Relaxed structures: amorphous Fe67P18Si10B5

A learned potential made each cell by melting and quenching, and DFT then relaxed it at 0 K.

A cell of the glass, with its volume free (B5Fe65P17Si10), relaxed in r2SCAN:
97
Lattice="10.3482 0 0 0 10.3482 0 0 0 10.3482" pbc="T T T"
B 3.521 0.963 0.01
Fe 2.683 2.913 0.202
Fe 5.146 2.495 0.444
Si 8.642 9.09 0.354
Fe 7.252 0.581 0.47
B 9.072 1.855 0.571
P 9.288 4.816 0.566
Fe 5.587 6.464 0.642
Fe 8.436 6.823 0.574
Fe 2.731 9.407 0.632
Fe 0.586 7.993 0.759
Fe 3.53 5.086 0.919
Fe 0.723 1.25 1.037
Fe 7.208 4.439 1.344
Fe 1.076 5.41 1.288
Fe 5.011 0.137 1.543
B 4.596 8.45 1.602
Si 2.897 7.177 1.702
Fe 6.703 8.683 1.825
P 7.433 2.263 1.9
Fe 9.03 0.334 2.114
Fe 2.865 1.212 2.07
B 3.699 3.361 2.087
Fe 9.516 3.216 2.153
Si 1.55 3.289 2.227
P 5.207 4.82 2.411
Fe 9.081 8.194 2.529
Si 7.192 6.46 2.551
Si 0.906 9.737 2.649
Fe 5.524 2.719 2.925
Fe 9.398 5.566 2.986
Fe 4.902 6.953 3.094
Fe 1.022 7.15 3.05
Fe 3.116 9.081 3.12
Fe 2.645 5.154 3.296
Fe 0.49 1.656 3.512
P 7.398 9.897 3.526
P 4.428 0.867 3.72
Fe 7.403 4.131 3.865
Fe 8.157 1.752 4.093
Fe 3.072 2.758 4.073
Fe 5.22 9.093 4.253
P 9.639 3.52 4.529
Si 3.085 7.171 4.595
P 9.65 7.379 4.562
Fe 7.288 7.749 4.589
Fe 2.282 0.479 4.671
Fe 4.733 4.788 4.698
Fe 9.14 9.516 4.749
Fe 1.167 8.676 5.035
B 0.244 0.325 5.202
Si 6.003 2.612 5.155
P 6.704 5.74 5.385
Fe 1.072 6.202 5.4
P 2.187 4.17 5.54
Fe 8.869 5.475 5.488
Fe 6.879 0.298 5.64
Fe 0.744 2.237 5.871
Fe 5.013 7.003 5.938
Fe 4.562 0.853 6.036
Fe 3.317 9.05 6.039
Fe 8.207 2.917 6.343
P 8.099 8.951 6.549
Fe 4.201 3.336 6.583
Fe 9.106 0.658 6.786
P 2.593 1.253 6.929
Fe 0.234 4.387 6.859
Fe 3.131 5.589 7.093
Fe 5.681 9.036 7.106
Fe 0.959 10.034 7.072
Fe 6.343 4.418 7.207
Fe 7.52 6.955 7.227
Si 6.289 1.726 7.431
P 9.75 6.433 7.353
Fe 1.468 7.566 7.514
P 3.824 7.751 7.811
Fe 2.041 3.28 7.926
Si 9.972 2.418 7.977
Fe 8.557 4.61 8.41
Fe 5.449 6.35 8.464
Fe 3.317 9.854 8.514
Fe 7.46 9.89 8.522
Fe 4.037 1.94 8.552
Fe 9.409 8.307 8.589
Fe 4.241 4.369 9.015
Fe 1.607 1.155 9.12
Fe 7.795 2.365 9.15
P 1.084 9.242 9.246
Si 5.47 0.454 9.408
Fe 9.597 0.497 9.421
P 7.087 7.67 9.362
P 2.033 4.853 9.457
Fe 0.182 6.067 9.451
P 6.387 4.398 9.601
Fe 2.712 7.057 9.702
Fe 5.066 8.59 9.855
Fe 0.142 3.203 10.011

A cell of the glass, with its volume free (B5Fe69P19Si10), relaxed in r2SCAN:
103
Lattice="10.6015 0 0 0 10.6015 0 0 0 10.6015" pbc="T T T"
P 10.203 7.992 0.021
Fe 9.386 5.88 0.097
P 9.572 0.82 0.158
Fe 5.193 3.507 0.227
Fe 7.044 10.249 0.44
B 7.33 6.47 0.515
Fe 9.503 3.091 0.637
Fe 7.362 4.444 0.713
Fe 0.938 4.631 0.744
Fe 4.455 9.968 0.702
Fe 1.837 8.836 0.885
Fe 3.503 1.641 1.196
Fe 6.2 8.075 1.284
Fe 0.811 0.791 1.501
Fe 5.031 5.873 1.549
Si 2.571 6.187 1.541
Fe 9.907 9.562 1.469
Fe 6.295 1.958 1.68
P 1.626 2.805 1.725
Fe 8.633 7.442 1.836
Fe 0.378 6.972 1.945
Fe 3.59 3.987 2.134
Fe 8.481 1.024 2.184
B 5.844 3.986 2.228
Si 9.479 4.95 2.243
Fe 3.794 8.241 2.299
P 7.917 9.418 2.536
Fe 7.185 5.826 2.816
Si 3.77 0.037 2.891
Fe 10.257 2.734 3.032
Fe 7.754 3.415 3.157
Fe 1.162 4.831 3.198
Fe 1.618 9.33 3.243
Fe 6.064 10.422 3.175
Si 10.363 0.29 3.479
P 5.438 7.133 3.472
Fe 2.128 1.499 3.61
Fe 4.995 2.361 3.593
B 7.028 1.537 3.66
Fe 3.304 6.258 3.796
Fe 9.855 8.599 3.812
Si 1.125 7.15 4.139
Fe 5.329 4.747 4.151
Fe 9.394 6.225 4.297
Fe 7.288 8.184 4.307
Fe 4.31 8.884 4.535
Fe 3.124 3.751 4.627
Fe 8.275 0.178 4.767
P 1.063 3.056 4.923
Si 7.436 4.957 5.133
P 2.451 10.295 5.079
Fe 9.536 3.773 5.192
Fe 4.419 0.777 5.345
Fe 6.948 2.635 5.384
Fe 1.321 5.262 5.549
P 6.15 10.052 5.457
Fe 0.166 1.132 5.581
Fe 5.533 7.078 5.743
Fe 2.674 7.702 5.908
P 8.967 8.683 5.865
Si 4.8 3.002 6.032
Si 3.745 5.605 6.007
Fe 0.193 7.546 6.216
P 8.783 1.793 6.366
Fe 2.556 1.893 6.4
Fe 8.191 6.632 6.526
Fe 5.984 4.915 7.045
P 10.011 5.409 6.96
Fe 4.515 9.099 7.023
Fe 7.187 9.057 7.057
Fe 1.792 9.976 7.057
Fe 0.619 3.373 7.168
Fe 8.258 3.781 7.376
Fe 9.536 10.322 7.366
Fe 3.241 4.012 7.465
P 3.655 0.446 7.794
Fe 1.609 5.823 7.806
Si 0.849 1.146 7.936
P 6.333 7.243 7.881
P 1.527 8.093 8.003
Fe 3.912 6.921 8.13
Fe 10.041 7.178 8.517
Fe 9.323 1.79 8.683
P 4.866 4.202 8.812
Fe 7.935 5.734 8.823
P 7.702 10.289 8.776
Fe 10.223 4.451 9.05
P 1.783 3.997 9.247
B 6.735 4.007 9.24
Fe 3.063 9.209 9.176
Fe 3.466 2.313 9.286
Fe 5.601 8.923 9.354
B 8.4 3.708 9.538
Fe 0.342 9.932 9.481
Fe 5.787 6.173 9.817
Fe 7.92 8.106 9.797
Fe 0.992 2.108 10.03
Fe 1.549 6.856 10.001
Fe 3.375 5.219 10.138
Fe 7.466 1.947 10.172
P 5.281 1.238 10.313
P 2.336 0.305 10.418
Si 4.002 7.589 10.597

A cell of the glass, with its volume free (B5Fe65P17Si10), relaxed in r2SCAN:
97
Lattice="10.3747 0 0 0 10.3747 0 0 0 10.3747" pbc="T T T"
Fe 4.269 9.279 0.1
Fe 2.528 4.915 0.207
Fe 9.032 8.089 0.232
Fe 1.923 10.262 0.259
Fe 2.322 2.401 0.368
Fe 5.159 5.062 0.5
Fe 9.905 5.728 0.483
Fe 7.973 4.227 0.635
Fe 6.214 2.316 0.996
Si 5.249 7.359 0.963
Fe 8.002 0.126 1.078
Si 10.246 9.859 1.202
P 5.835 10.277 1.218
P 8.506 2.238 1.339
Fe 0.208 3.426 1.251
B 1.129 1.239 1.558
Fe 0.808 7.73 1.63
P 2.809 8.679 1.552
Fe 3.934 3.273 1.921
B 9.108 7.091 1.984
Fe 7.147 8.452 2.032
Fe 3.778 0.848 2.063
Si 6.811 5.024 2.334
Si 3.651 5.608 2.299
Fe 1.414 5.147 2.669
Fe 9.839 1.242 2.835
Fe 9.259 5.229 2.795
Fe 4.674 9.008 2.778
Fe 1.907 2.466 2.983
Fe 1.635 10.07 2.969
Fe 9.194 8.914 3.13
Fe 5.438 6.693 3.155
P 5.491 2.133 3.26
Fe 7.703 3.072 3.405
Fe 7.251 0.468 3.543
Fe 2.546 7.457 3.469
P 10.271 3.325 3.656
B 3.025 4.116 3.651
Si 7.743 6.798 3.668
P 0.139 6.987 3.691
Fe 5.258 4.298 3.926
B 2.876 0.912 4.075
Fe 4.8 0.332 4.497
Fe 6.561 8.635 4.537
P 0.118 10.162 4.576
P 4.301 7.845 4.824
Fe 3.736 2.673 4.899
Fe 1.225 1.68 5.125
Fe 9.172 4.504 5.124
Fe 3.521 5.576 5.088
Fe 1.512 4.164 5.152
Fe 9.026 1.831 5.253
P 7.018 4.322 5.337
Fe 2.341 9.262 5.306
Fe 8.54 9.702 5.47
Fe 6.209 2.107 5.559
Fe 1.279 6.6 5.589
Fe 9.001 7.22 5.588
B 6.546 10.336 5.639
Fe 5.998 6.469 5.723
Si 3.133 0.937 6.433
Fe 4.747 9.352 6.422
Fe 0.555 0.041 6.767
Fe 5.21 4.235 6.789
P 10.202 5.314 6.81
Fe 0.379 3.166 7.045
Fe 8.068 3.207 7.136
Fe 2.892 3.386 7.088
Fe 3.632 7.093 7.052
Fe 7.518 0.748 7.216
Fe 7.784 5.688 7.164
Fe 6.996 8.699 7.316
Si 1.449 8.054 7.409
P 9.289 8.848 7.377
P 6.032 2.318 7.91
P 9.568 1.589 7.978
Fe 1.786 5.514 7.972
Fe 2.913 9.659 8.136
Fe 9.8 6.884 8.253
Fe 1.636 1.404 8.421
Fe 5.76 6.464 8.426
P 4.952 8.575 8.499
P 4.005 5.002 8.645
Fe 9.317 4.319 8.911
Fe 6.619 4.252 9.044
Fe 0.323 9.323 9.128
Si 8.344 9.976 9.223
Fe 5.981 0.439 9.262
P 1.089 3.572 9.285
Fe 7.838 2.014 9.46
P 3.632 0.862 9.638
Fe 4.534 2.931 9.591
Si 7.829 6.281 9.61
Fe 3.531 7.035 9.56
Si 1.141 7.138 9.789
Fe 6.729 8.447 9.927
Fe 10.147 1.425 10.245

A cell of the glass, with its volume free (B5Fe69P19Si10), relaxed in r2SCAN:
103
Lattice="10.6143 0 0 0 10.6143 0 0 0 10.6143" pbc="T T T"
Fe 5.408 0.133 0.143
Fe 9.993 3.653 0.144
P 3.603 4.326 0.064
Fe 3.85 6.638 0.131
B 8.676 2.059 0.337
Fe 10.2 6.65 0.394
P 5.139 8.583 0.667
Fe 3.008 9.172 0.691
Si 9.477 9.241 0.665
Fe 7.289 3.442 0.929
Si 7.691 5.843 0.988
Fe 10.102 0.904 1.234
Fe 3.173 2.475 1.244
Fe 7.267 9.32 1.46
Fe 5.283 4.528 1.71
Fe 2.011 0.503 1.796
P 0.505 5.182 1.801
Fe 1.749 7.049 1.842
Fe 5.446 1.935 1.88
B 9.041 2.724 1.93
Fe 5.956 7.021 1.989
Fe 7.641 1.093 2.124
Fe 0.701 2.889 2.165
Fe 2.666 4.637 2.169
Fe 9.174 7.489 2.407
Fe 0.516 9.116 2.384
Fe 9.147 4.632 2.457
P 3.877 6.447 2.494
Fe 5.133 9.895 2.584
P 2.898 9.008 2.797
P 3.657 1.119 3.312
P 0.442 0.696 3.372
Si 7.403 5.763 3.432
Fe 7.135 3.301 3.494
B 7.005 10.225 3.479
Fe 7.213 8.202 3.566
Fe 4.098 3.231 3.716
Fe 9.108 10.103 3.656
Fe 9.507 2.231 3.892
P 1.851 3.734 4.07
Fe 5.164 5.301 4.1
Fe 0.263 5.968 4.114
Fe 4.593 7.747 4.193
Fe 5.768 1.137 4.251
Fe 1.818 8.181 4.405
Fe 2.71 5.799 4.537
P 10.212 8.262 4.458
Fe 3.862 9.923 4.748
P 7.878 1.055 4.775
Si 9.113 4.425 4.79
Fe 1.9 1.637 4.952
Fe 8.696 6.816 5.149
P 5.612 3.267 5.372
Si 6.417 7.108 5.443
Fe 0.631 10.129 5.4
Fe 6.891 9.572 5.59
Fe 7.073 4.868 5.784
Fe 0.595 4.068 5.863
Fe 4.085 1.58 5.996
Fe 3.296 3.882 5.997
P 3.152 7.621 5.962
Fe 0.698 7.039 6.295
B 5.115 10.449 6.343
Fe 4.638 5.879 6.449
Fe 9.149 0.294 6.547
Fe 6.647 1.226 6.73
P 0.309 1.922 6.705
Fe 8.664 2.748 6.704
Fe 2.82 9.778 6.827
Fe 9.107 8.415 6.859
Fe 5.011 8.479 6.939
Fe 9.471 5.567 7.065
P 1.89 5.255 7.281
Fe 5.527 3.302 7.635
Fe 7.015 6.954 7.631
Si 0.722 9.285 7.684
P 7.42 4.589 7.885
Si 3.319 2.547 8.09
Fe 2.654 7.286 8.147
Fe 6.979 9.559 8.082
Fe 4.481 0.529 8.184
B 8.176 0.875 8.234
Fe 1.685 0.86 8.272
Fe 1.12 3.402 8.372
Fe 3.65 4.81 8.553
P 4.883 6.726 8.61
Fe 0.077 7.343 8.779
Fe 9.486 9.908 8.891
P 6.362 1.18 9.019
Fe 9.963 1.662 9.125
P 10.556 5.137 9.136
Fe 7.815 2.826 9.179
Fe 4.115 8.961 9.186
Si 8.454 7.909 9.318
Fe 8.448 5.554 9.513
Fe 5.945 4.881 9.847
Fe 5.017 2.615 10.12
Fe 6.428 7.267 10.106
Si 3.173 0.616 10.179
Fe 0.914 10.042 10.152
Fe 7.97 0.32 10.341
P 1.789 7.681 10.26
Si 1.246 2.063 10.511
